Relaxed structures: Fd-3m Ge(110) on I4/mmm Bi2O2Se(103)

3 cells of Ge(110) on 2 of Bi2O2Se(103), with [1-10] along [010]; the film is strained by −0.5% and −2.9% in the plane and +1.1% along its normal. The learned potential PET-MAD placed the film on the substrate, for up to three pairs of terminations. DFT then relaxed up to 6 Å on each side of the interface, with the rest of the substrate held and the rest of the film rigid, and the same atoms of each slab alone.

The interface (Bi32Ge66H6O32Se16), relaxed in r2SCAN+rVV10:
152
Lattice="3.8845 0 0 0 16.8887 0 0 0 57.6" pbc="T T F"
O 1.914 6.685 6.507
O 3.856 15.13 6.507
Bi 1.919 4.446 7.036
Bi 3.861 12.89 7.036
Se 3.872 1.992 7.301
Bi 3.804 7.522 7.34
Se 1.93 10.436 7.301
Bi 1.862 15.966 7.34
O 3.864 5.377 7.845
O 1.922 13.822 7.845
O 1.933 4.138 9.231
O 3.875 12.583 9.231
Bi 1.938 1.848 9.634
Bi 3.88 10.293 9.634
Se 1.968 7.634 9.864
Se 0.026 16.078 9.864
Bi 3.873 4.982 10.184
Bi 1.931 13.427 10.184
O 3.877 2.798 10.652
O 1.934 11.242 10.652
O 1.942 1.405 12.016
O 0 9.85 12.016
Bi 0 7.597 12.552
Bi 1.942 16.041 12.552
Se 1.942 4.957 12.719
Se 0 13.402 12.719
Bi 0 2.318 12.886
Bi 1.942 10.763 12.886
O 0 0.065 13.422
O 1.942 8.509 13.422
O 0 7.169 14.828
O 1.942 15.614 14.828
Bi 0 4.916 15.363
Bi 1.942 13.361 15.363
Se 1.942 2.277 15.53
Se 0 10.721 15.53
Bi 1.942 8.082 15.698
Bi 0 16.527 15.698
O 1.942 5.829 16.233
O 0 14.274 16.233
O 0 4.489 17.639
O 1.942 12.933 17.639
Bi 0 2.236 18.175
Bi 1.942 10.68 18.175
Se 0 8.041 18.342
Se 1.942 16.485 18.342
Bi 1.942 5.402 18.51
Bi 0 13.846 18.51
O 1.942 3.149 19.045
O 0 11.593 19.045
O 0 1.809 20.451
O 1.942 10.253 20.451
Bi 1.942 8 20.986
Bi 0 16.444 20.986
Se 0 5.361 21.154
Se 1.942 13.805 21.154
Bi 1.942 2.721 21.321
Bi 0 11.166 21.321
O 1.942 0.469 21.857
O 0 8.913 21.857
O 1.937 7.539 23.248
O 0 16.048 23.251
Se 3.86 2.65 23.931
Bi 0.039 13.915 23.879
Bi 1.965 5.068 24.042
Bi 1.979 0.203 24.113
Bi 0.007 8.329 24.094
Se 1.922 11.17 24.306
O 3.881 6.185 24.726
O 1.964 14.733 24.745
O 1.923 4.92 26.203
O 0.02 13.298 26.21
Bi 0.176 11.111 26.536
Se 3.804 16.77 26.528
Se 1.837 8.321 26.835
Bi 0.175 6.013 26.968
Bi 2.128 14.322 27.099
Bi 1.903 1.804 27.639
O 1.879 11.939 27.91
O 3.803 2.828 28.499
Ge 3.816 9.639 29.485
Ge 3.789 15.279 29.487
Ge 1.847 5.436 29.64
Ge 1.879 11.093 29.57
Ge 1.851 16.786 29.708
Ge 3.787 4.009 29.871
Ge 1.849 6.882 31.608
Ge 3.793 8.352 31.592
Ge 1.843 12.55 31.615
Ge 3.784 14.01 31.578
Ge 1.83 1.203 31.733
Ge 3.773 2.61 31.886
Ge 1.847 11.153 33.642
Ge 3.787 4.135 33.743
Ge 1.846 5.563 33.683
Ge 3.789 9.703 33.661
Ge 3.786 15.284 33.67
Ge 1.843 16.719 33.754
Ge 1.843 1.266 35.713
Ge 3.786 2.706 35.713
Ge 1.843 6.896 35.713
Ge 3.786 8.335 35.713
Ge 1.843 12.525 35.713
Ge 3.786 13.965 35.713
Ge 3.786 4.081 37.735
Ge 1.844 5.521 37.735
Ge 3.786 9.71 37.735
Ge 1.844 11.15 37.735
Ge 3.786 15.34 37.735
Ge 1.844 16.78 37.735
Ge 1.843 1.266 39.756
Ge 3.786 2.706 39.757
Ge 1.843 6.896 39.756
Ge 3.786 8.335 39.757
Ge 1.843 12.525 39.756
Ge 3.786 13.965 39.757
Ge 3.786 4.081 41.778
Ge 1.844 5.521 41.778
Ge 3.786 9.71 41.778
Ge 1.844 11.15 41.778
Ge 3.786 15.34 41.778
Ge 1.844 16.78 41.778
Ge 1.843 1.266 43.8
Ge 3.786 2.706 43.8
Ge 1.843 6.896 43.8
Ge 3.786 8.335 43.8
Ge 1.843 12.525 43.8
Ge 3.786 13.965 43.8
Ge 3.788 4.08 45.819
Ge 1.846 5.521 45.818
Ge 3.788 9.71 45.819
Ge 1.846 11.15 45.818
Ge 3.788 15.339 45.819
Ge 1.846 16.78 45.818
Ge 1.847 1.264 47.837
Ge 3.789 2.709 47.838
Ge 1.847 6.894 47.837
Ge 3.789 8.338 47.838
Ge 1.847 12.523 47.837
Ge 3.789 13.968 47.838
Ge 3.789 4.097 49.837
Ge 1.846 5.509 49.837
Ge 3.789 9.726 49.837
Ge 1.846 11.139 49.837
Ge 3.789 15.356 49.837
Ge 1.846 16.768 49.837
H 1.849 0.81 51.064
H 3.792 3.164 51.061
H 1.849 6.439 51.064
H 3.792 8.794 51.061
H 1.849 12.069 51.064
H 3.792 14.423 51.061

The strained slab of Fd-3m Ge(110) alone (Ge66H6), relaxed in r2SCAN+rVV10:
72
Lattice="3.8845 0 0 0 16.8887 0 0 0 35.84" pbc="T T F"
Ge 1.806 5.876 7.038
Ge 3.774 9.409 7.039
Ge 3.755 15.067 7.058
Ge 3.746 4.635 7.871
Ge 1.832 10.655 7.858
Ge 1.811 16.317 7.869
Ge 1.818 1.302 9.413
Ge 3.76 2.746 9.412
Ge 1.83 6.89 9.377
Ge 3.772 8.389 9.37
Ge 1.829 12.517 9.421
Ge 3.772 13.987 9.36
Ge 1.824 5.557 11.436
Ge 3.771 9.71 11.439
Ge 3.767 15.335 11.42
Ge 3.766 4.111 11.463
Ge 1.829 11.159 11.468
Ge 1.824 16.784 11.452
Ge 1.827 1.283 13.473
Ge 3.769 2.723 13.473
Ge 1.827 6.913 13.473
Ge 3.769 8.352 13.473
Ge 1.827 12.542 13.473
Ge 3.769 13.982 13.473
Ge 3.769 4.098 15.494
Ge 1.827 5.538 15.494
Ge 3.769 9.728 15.494
Ge 1.827 11.167 15.494
Ge 3.769 15.357 15.494
Ge 1.827 16.797 15.494
Ge 1.827 1.283 17.516
Ge 3.769 2.723 17.516
Ge 1.827 6.913 17.516
Ge 3.769 8.352 17.516
Ge 1.827 12.542 17.516
Ge 3.769 13.982 17.516
Ge 3.769 4.098 19.537
Ge 1.827 5.538 19.538
Ge 3.769 9.728 19.537
Ge 1.827 11.167 19.538
Ge 3.769 15.357 19.537
Ge 1.827 16.797 19.538
Ge 1.827 1.283 21.559
Ge 3.769 2.723 21.559
Ge 1.827 6.913 21.559
Ge 3.769 8.352 21.559
Ge 1.827 12.542 21.559
Ge 3.769 13.982 21.559
Ge 3.771 4.098 23.578
Ge 1.829 5.538 23.577
Ge 3.771 9.727 23.578
Ge 1.829 11.167 23.577
Ge 3.771 15.357 23.578
Ge 1.829 16.797 23.577
Ge 1.83 1.281 25.597
Ge 3.772 2.726 25.598
Ge 1.83 6.911 25.597
Ge 3.772 8.356 25.598
Ge 1.83 12.54 25.597
Ge 3.772 13.985 25.598
Ge 3.772 4.114 27.596
Ge 1.83 5.526 27.596
Ge 3.772 9.743 27.596
Ge 1.83 11.156 27.596
Ge 3.772 15.373 27.596
Ge 1.83 16.785 27.596
H 1.833 0.827 28.823
H 3.775 3.181 28.82
H 1.833 6.457 28.823
H 3.775 8.811 28.82
H 1.833 12.086 28.823
H 3.775 14.441 28.82
